Relaxed structures: P-4m2 InGaP2(100) [zincblende (110)] on Fm-3m Na2Se(111)

4 cells of InGaP2(100) on 5 of Na2Se(111), with [010] along [1-21]; the film is strained by +4.3% and +3.5% in the plane and −2.1% along its normal. The learned potential PET-MAD placed the film on the substrate, for up to three pairs of terminations. DFT then relaxed up to 6 Å on each side of the interface, with the rest of the substrate held and the rest of the film rigid, and the same atoms of each slab alone.

The interface (24 Ga, 24 In, 50 Na, 48 P and 25 Se atoms), relaxed in r2SCAN+rVV10:
171
Lattice="0 8.2494 0 -11.9069 -4.1247 0 0 0 56" pbc="T T F"
Na -9.521 -2.748 7.331
Na -11.903 1.377 7.331
Na -7.14 1.377 7.331
Na -2.377 1.377 7.331
Na -4.758 5.501 7.331
Se -11.9 -1.374 8.202
Se -7.138 -1.374 8.202
Se -9.519 2.751 8.202
Se -4.756 2.751 8.202
Se -2.375 6.876 8.202
Na -11.897 -4.118 9.224
Na -9.516 0.006 9.224
Na -4.753 0.006 9.224
Na -7.134 4.131 9.224
Na -2.372 4.131 9.224
Na -7.149 -1.378 11.15
Na -9.531 2.747 11.15
Na -4.768 2.747 11.15
Na -0.005 2.747 11.15
Na -2.387 6.872 11.15
Se -9.525 0 12.126
Se -4.763 0 12.126
Se 0 0 12.126
Se -7.144 4.125 12.126
Se -2.381 4.125 12.126
Na -9.525 -2.75 13.098
Na -7.144 1.375 13.098
Na -2.381 1.375 13.098
Na -4.763 5.5 13.098
Na 0 5.5 13.098
Na -9.525 0 15.042
Na -4.763 0 15.042
Na 0 0 15.042
Na -7.144 4.125 15.042
Na -2.381 4.125 15.042
Se -9.525 -2.75 16.014
Se -7.144 1.375 16.014
Se -2.381 1.375 16.014
Se -4.763 5.5 16.014
Se 0 5.5 16.014
Na -7.144 -1.375 16.986
Na -9.525 2.75 16.986
Na -4.763 2.75 16.986
Na 0 2.75 16.986
Na -2.381 6.875 16.986
Na -9.525 -2.75 18.931
Na -7.144 1.375 18.931
Na -2.381 1.375 18.931
Na -4.763 5.5 18.931
Na 0 5.5 18.931
Se -7.144 -1.375 19.903
Se -9.525 2.75 19.903
Se -4.763 2.75 19.903
Se 0 2.75 19.903
Se -2.381 6.875 19.903
Na -11.897 -4.115 20.825
Na -9.547 -0.011 20.832
Na -7.138 4.123 20.793
Na -4.748 -0.003 20.875
Na -2.399 4.125 20.879
Na -4.752 2.692 22.846
Na -9.534 2.775 22.778
Na -2.367 6.945 22.828
Na -0.031 2.721 22.876
Na -7.175 -1.371 22.951
Se -11.814 4.138 23.632
Se -7.178 4.097 23.556
Se -2.468 4.105 23.718
Se -4.624 0.021 24.111
Se -9.616 -0.017 24.278
Na -4.843 5.424 24.517
Na -0.227 5.598 24.468
Na -9.393 -2.864 24.835
Na -7.237 1.528 24.759
Na -2.092 1.464 24.973
In -10.481 -0.092 27.028
In -4.731 -0.132 27.031
P -0.116 1.991 26.993
P -6.191 6.052 26.975
P -6.082 1.989 27.137
P -0.166 6.012 27.111
In -10.826 3.978 27.493
In -4.774 4.055 27.525
P -2.809 -0.114 28.825
P -8.74 -0.119 28.912
P -8.745 4.012 28.942
Ga -7.409 -2.164 28.996
Ga -7.423 1.932 29.039
Ga -1.425 1.942 28.962
P -2.765 4.006 28.996
Ga -1.48 6.073 29.03
In -10.41 -0.118 30.892
In -4.427 -0.11 30.866
In -10.418 4.014 30.945
P -6.032 1.934 30.98
P -0.086 1.947 30.954
In -4.479 4.001 30.964
P -6.026 6.081 30.953
P -0.081 6.074 30.971
Ga -7.437 -2.178 32.888
P -8.768 -0.118 32.889
P -2.815 -0.118 32.889
Ga -7.437 1.947 32.888
Ga -1.483 1.947 32.888
P -8.768 4.007 32.889
P -2.815 4.007 32.889
Ga -1.483 6.072 32.888
In -10.425 -0.109 34.841
In -4.471 -0.109 34.841
P -6.038 1.956 34.839
P -0.085 1.956 34.839
In -10.425 4.015 34.841
In -4.471 4.015 34.841
P -6.038 6.08 34.839
P -0.085 6.08 34.839
Ga -7.437 -2.178 36.79
P -8.768 -0.118 36.791
P -2.815 -0.118 36.791
Ga -7.437 1.947 36.79
Ga -1.483 1.947 36.79
P -8.768 4.007 36.791
P -2.815 4.007 36.791
Ga -1.483 6.072 36.79
In -10.425 -0.109 38.742
In -4.471 -0.109 38.742
P -6.038 1.956 38.74
P -0.085 1.956 38.74
In -10.425 4.015 38.742
In -4.471 4.015 38.742
P -6.038 6.08 38.74
P -0.085 6.08 38.74
Ga -7.437 -2.178 40.691
P -8.768 -0.118 40.692
P -2.815 -0.118 40.692
Ga -7.437 1.947 40.691
Ga -1.483 1.947 40.691
P -8.768 4.007 40.692
P -2.815 4.007 40.692
Ga -1.483 6.072 40.691
In -10.425 -0.109 42.644
In -4.471 -0.109 42.644
P -6.038 1.956 42.641
P -0.085 1.956 42.641
In -10.425 4.015 42.644
In -4.471 4.015 42.644
P -6.038 6.08 42.641
P -0.085 6.08 42.641
Ga -7.454 -2.168 44.559
P -8.792 -0.106 44.617
P -2.839 -0.106 44.617
Ga -7.454 1.957 44.559
Ga -1.501 1.957 44.559
P -8.792 4.018 44.617
P -2.839 4.018 44.617
Ga -1.501 6.082 44.559
P -6.015 1.957 46.502
P -0.061 1.957 46.502
P -6.015 6.081 46.502
P -0.061 6.081 46.502
In -10.421 -0.106 46.645
In -4.468 -0.106 46.645
In -10.421 4.019 46.645
In -4.468 4.019 46.645
Ga -7.801 -2.17 48.031
Ga -7.801 1.955 48.031
Ga -1.847 1.955 48.031
Ga -1.847 6.08 48.031
P -8.846 -0.11 48.69
P -2.892 -0.11 48.69
P -8.846 4.015 48.69
P -2.892 4.015 48.69

The strained slab of P-4m2 InGaP2(100) [zincblende (110)] alone (24 Ga, 24 In and 48 P atoms), relaxed in r2SCAN+rVV10:
96
Lattice="0 8.2494 0 -11.9069 -4.1247 0 0 0 35.84" pbc="T T F"
P -6.188 1.941 7.04
P -0.234 1.942 7.041
P -6.188 6.066 7.041
P -0.234 6.066 7.041
In -10.821 -0.121 7.588
In -4.868 -0.121 7.588
In -10.821 4.004 7.587
In -4.867 4.003 7.588
Ga -7.435 -2.183 9.055
P -8.768 -0.12 9.058
P -2.815 -0.12 9.057
Ga -7.434 1.942 9.055
Ga -1.481 1.942 9.055
P -8.769 4.004 9.057
P -2.815 4.005 9.058
Ga -1.481 6.067 9.055
In -10.429 -0.119 11.063
In -4.475 -0.119 11.063
P -6.058 1.943 11.054
P -0.105 1.943 11.054
In -10.429 4.005 11.063
In -4.475 4.005 11.063
P -6.059 6.068 11.054
P -0.105 6.068 11.054
Ga -7.438 -2.183 13.005
P -8.769 -0.122 13.006
P -2.816 -0.122 13.006
Ga -7.438 1.942 13.005
Ga -1.484 1.942 13.005
P -8.769 4.003 13.006
P -2.816 4.003 13.006
Ga -1.484 6.067 13.005
In -10.426 -0.114 14.957
In -4.472 -0.114 14.957
P -6.039 1.951 14.955
P -0.086 1.951 14.955
In -10.426 4.011 14.957
In -4.472 4.011 14.957
P -6.039 6.076 14.955
P -0.086 6.076 14.955
Ga -7.438 -2.183 16.906
P -8.769 -0.122 16.907
P -2.816 -0.122 16.907
Ga -7.438 1.942 16.906
Ga -1.484 1.942 16.906
P -8.769 4.003 16.907
P -2.816 4.003 16.907
Ga -1.484 6.067 16.906
In -10.426 -0.114 18.858
In -4.472 -0.114 18.858
P -6.039 1.951 18.857
P -0.086 1.951 18.857
In -10.426 4.011 18.858
In -4.472 4.011 18.858
P -6.039 6.076 18.857
P -0.086 6.076 18.857
Ga -7.438 -2.183 20.807
P -8.769 -0.122 20.808
P -2.816 -0.122 20.808
Ga -7.438 1.942 20.807
Ga -1.484 1.942 20.807
P -8.769 4.003 20.808
P -2.816 4.003 20.808
Ga -1.484 6.067 20.807
In -10.426 -0.114 22.76
In -4.472 -0.114 22.76
P -6.039 1.951 22.758
P -0.086 1.951 22.758
In -10.426 4.011 22.76
In -4.472 4.011 22.76
P -6.039 6.076 22.758
P -0.086 6.076 22.758
Ga -7.455 -2.172 24.675
P -8.793 -0.111 24.733
P -2.84 -0.111 24.733
Ga -7.455 1.952 24.675
Ga -1.502 1.952 24.675
P -8.793 4.014 24.733
P -2.84 4.014 24.733
Ga -1.502 6.077 24.675
P -6.016 1.952 26.619
P -0.062 1.952 26.619
P -6.016 6.077 26.619
P -0.062 6.077 26.619
In -10.422 -0.11 26.761
In -4.468 -0.11 26.761
In -10.422 4.014 26.761
In -4.468 4.014 26.761
Ga -7.802 -2.175 28.147
Ga -7.802 1.95 28.147
Ga -1.848 1.95 28.147
Ga -1.848 6.075 28.147
P -8.847 -0.114 28.806
P -2.893 -0.115 28.806
P -8.847 4.01 28.806
P -2.893 4.01 28.806

The interface (24 Ga, 24 In, 50 Na, 48 P and 25 Se atoms), relaxed in r2SCAN+rVV10:
171
Lattice="0 8.2494 0 -11.9069 -4.1247 0 0 0 56" pbc="T T F"
Na -9.521 -2.748 7.175
Na -11.903 1.377 7.175
Na -7.14 1.377 7.175
Na -2.377 1.377 7.175
Na -4.758 5.501 7.175
Se -11.9 -1.374 8.046
Se -7.138 -1.374 8.046
Se -9.519 2.751 8.046
Se -4.756 2.751 8.046
Se -2.375 6.876 8.046
Na -11.897 -4.118 9.068
Na -9.516 0.006 9.068
Na -4.753 0.006 9.068
Na -7.134 4.131 9.068
Na -2.372 4.131 9.068
Na -7.149 -1.378 10.994
Na -9.531 2.747 10.994
Na -4.768 2.747 10.994
Na -0.005 2.747 10.994
Na -2.387 6.872 10.994
Se -9.525 0 11.97
Se -4.763 0 11.97
Se 0 0 11.97
Se -7.144 4.125 11.97
Se -2.381 4.125 11.97
Na -9.525 -2.75 12.942
Na -7.144 1.375 12.942
Na -2.381 1.375 12.942
Na -4.763 5.5 12.942
Na 0 5.5 12.942
Na -9.525 0 14.886
Na -4.763 0 14.886
Na 0 0 14.886
Na -7.144 4.125 14.886
Na -2.381 4.125 14.886
Se -9.525 -2.75 15.858
Se -7.144 1.375 15.858
Se -2.381 1.375 15.858
Se -4.763 5.5 15.858
Se 0 5.5 15.858
Na -7.144 -1.375 16.831
Na -9.525 2.75 16.831
Na -4.763 2.75 16.831
Na 0 2.75 16.831
Na -2.381 6.875 16.831
Na -9.525 -2.75 18.775
Na -7.144 1.375 18.775
Na -2.381 1.375 18.775
Na -4.763 5.5 18.775
Na 0 5.5 18.775
Se -7.144 -1.375 19.747
Se -9.525 2.75 19.747
Se -4.763 2.75 19.747
Se 0 2.75 19.747
Se -2.381 6.875 19.747
Na -11.904 4.118 20.462
Na -9.518 0.003 20.748
Na -7.135 4.127 20.746
Na -2.385 4.114 20.675
Na -4.781 0.002 20.752
Na -4.768 2.776 22.631
Na -11.893 -1.409 22.744
Na -7.129 -1.42 22.684
Na -2.43 6.831 22.743
Na -9.516 2.779 22.85
Se -2.364 4.097 23.471
Se -9.573 -0.021 23.596
Se -7.077 4.127 23.631
Se -4.776 -0.031 23.656
Na -7.172 1.354 24.431
Na -2.605 1.494 24.609
Se -11.78 4.112 24.657
Na -0.045 5.315 24.693
Na -4.62 5.496 24.744
Na -9.278 -2.613 24.867
P -1.803 6.025 27.002
P -7.598 -2.165 27.104
Ga -0.517 -0.11 27.1
P -7.659 1.928 27.126
P -1.752 1.998 27.142
Ga -6.61 3.987 27.713
Ga -0.753 4.027 27.715
Ga -6.586 -0.105 27.752
P -10.868 4.004 29.031
In -9.286 -2.214 29.076
In -3.292 1.942 29.135
In -9.312 1.966 29.1
In -3.259 6.05 29.096
P -10.817 -0.124 29.185
P -4.806 -0.136 29.249
P -4.837 4.003 29.241
P -7.645 -2.192 31.09
P -7.641 1.935 31.088
P -1.653 1.928 31.119
Ga -0.332 3.993 31.145
P -1.65 6.064 31.104
Ga -0.298 8.125 31.066
Ga -6.298 -0.132 31.153
Ga -6.306 3.999 31.155
In -9.263 -2.192 33.069
P -10.829 -0.127 33.067
P -4.876 -0.127 33.067
In -9.263 1.933 33.069
In -3.309 1.933 33.069
P -10.829 3.998 33.067
P -4.876 3.998 33.067
In -3.309 6.057 33.069
P -7.606 -2.2 35.018
Ga -6.274 -0.136 35.017
P -7.606 1.925 35.018
P -1.653 1.925 35.018
Ga -6.274 3.989 35.017
Ga -0.321 3.989 35.017
P -1.653 6.049 35.018
Ga -0.321 8.114 35.017
In -9.263 -2.192 36.97
P -10.829 -0.127 36.968
P -4.876 -0.127 36.968
In -9.263 1.933 36.97
In -3.309 1.933 36.97
P -10.829 3.998 36.968
P -4.876 3.998 36.968
In -3.309 6.057 36.97
P -7.606 -2.2 38.92
Ga -6.274 -0.136 38.919
P -7.606 1.925 38.92
P -1.653 1.925 38.92
Ga -6.274 3.989 38.919
Ga -0.321 3.989 38.919
P -1.653 6.049 38.92
Ga -0.321 8.114 38.919
In -9.263 -2.192 40.871
P -10.829 -0.127 40.869
P -4.876 -0.127 40.869
In -9.263 1.933 40.871
In -3.309 1.933 40.871
P -10.829 3.998 40.869
P -4.876 3.998 40.869
In -3.309 6.057 40.871
P -7.606 -2.2 42.821
Ga -6.274 -0.136 42.82
P -7.606 1.925 42.821
P -1.653 1.925 42.821
Ga -6.274 3.989 42.82
Ga -0.321 3.989 42.82
P -1.653 6.049 42.821
Ga -0.321 8.114 42.82
In -9.27 -2.196 44.75
In -9.27 1.929 44.75
In -3.317 1.929 44.75
In -3.317 6.053 44.75
P -10.857 -0.134 44.775
P -4.903 -0.133 44.775
P -10.857 3.991 44.775
P -4.903 3.991 44.775
P -7.618 -2.197 46.764
Ga -6.29 -0.135 46.765
P -7.618 1.927 46.764
P -1.665 1.927 46.764
Ga -6.29 3.99 46.765
Ga -0.336 3.99 46.765
P -1.665 6.052 46.764
Ga -0.336 8.115 46.765
In -9.667 -2.197 48.239
In -9.667 1.927 48.239
In -3.713 1.927 48.239
In -3.713 6.052 48.239
P -10.985 -0.136 48.79
P -5.032 -0.136 48.79
P -10.985 3.989 48.79
P -5.032 3.989 48.79

The strained slab of P-4m2 InGaP2(100) [zincblende (110)] alone (24 Ga, 24 In and 48 P atoms), relaxed in r2SCAN+rVV10:
96
Lattice="0 8.2494 0 -11.9069 -4.1247 0 0 0 35.84" pbc="T T F"
P -7.675 -2.212 7.027
P -7.675 1.912 7.027
P -1.722 1.913 7.027
P -1.722 6.037 7.027
Ga -6.65 -0.15 7.707
Ga -0.697 -0.15 7.707
Ga -6.65 3.974 7.707
Ga -0.697 3.975 7.707
In -9.246 -2.212 9.069
In -9.246 1.913 9.069
In -3.293 1.913 9.069
In -3.293 6.038 9.068
P -10.793 -0.149 9.215
P -4.839 -0.149 9.215
P -10.793 3.976 9.215
P -4.839 3.976 9.215
P -7.624 -2.211 11.102
P -7.624 1.913 11.102
P -1.671 1.913 11.102
P -1.671 6.038 11.102
Ga -6.282 -0.149 11.158
Ga -6.282 3.976 11.158
Ga -0.328 3.976 11.158
Ga -0.328 8.1 11.158
In -9.255 -2.214 13.083
P -10.821 -0.149 13.081
P -4.868 -0.149 13.081
In -9.255 1.911 13.083
In -3.301 1.911 13.083
P -10.821 3.976 13.081
P -4.868 3.976 13.081
In -3.301 6.035 13.083
P -7.598 -2.222 15.033
Ga -6.266 -0.158 15.032
P -7.598 1.903 15.033
P -1.645 1.903 15.033
Ga -6.266 3.967 15.032
Ga -0.313 3.967 15.032
P -1.645 6.027 15.033
Ga -0.313 8.092 15.032
In -9.255 -2.214 16.985
P -10.821 -0.149 16.983
P -4.868 -0.149 16.983
In -9.255 1.911 16.985
In -3.301 1.911 16.985
P -10.821 3.976 16.983
P -4.868 3.976 16.983
In -3.301 6.035 16.985
P -7.598 -2.222 18.934
Ga -6.266 -0.158 18.933
P -7.598 1.903 18.934
P -1.645 1.903 18.934
Ga -6.266 3.967 18.933
Ga -0.313 3.967 18.933
P -1.645 6.027 18.934
Ga -0.313 8.092 18.933
In -9.255 -2.214 20.886
P -10.821 -0.149 20.884
P -4.868 -0.149 20.884
In -9.255 1.911 20.886
In -3.301 1.911 20.886
P -10.821 3.976 20.884
P -4.868 3.976 20.884
In -3.301 6.035 20.886
P -7.598 -2.222 22.836
Ga -6.266 -0.158 22.835
P -7.598 1.903 22.836
P -1.645 1.903 22.836
Ga -6.266 3.967 22.835
Ga -0.313 3.967 22.835
P -1.645 6.027 22.836
Ga -0.313 8.092 22.835
In -9.262 -2.218 24.764
P -10.849 -0.155 24.789
P -4.895 -0.155 24.789
In -9.262 1.907 24.764
In -3.309 1.907 24.764
P -10.849 3.969 24.789
P -4.895 3.969 24.789
In -3.309 6.032 24.764
P -7.61 -2.219 26.779
Ga -6.282 -0.157 26.78
P -7.61 1.905 26.779
P -1.657 1.905 26.779
Ga -6.282 3.968 26.78
Ga -0.329 3.968 26.78
P -1.657 6.03 26.779
Ga -0.329 8.093 26.78
In -9.659 -2.219 28.253
In -9.659 1.905 28.253
In -3.706 1.905 28.253
In -3.706 6.03 28.253
P -10.977 -0.158 28.805
P -5.024 -0.158 28.805
P -10.977 3.967 28.805
P -5.024 3.967 28.805
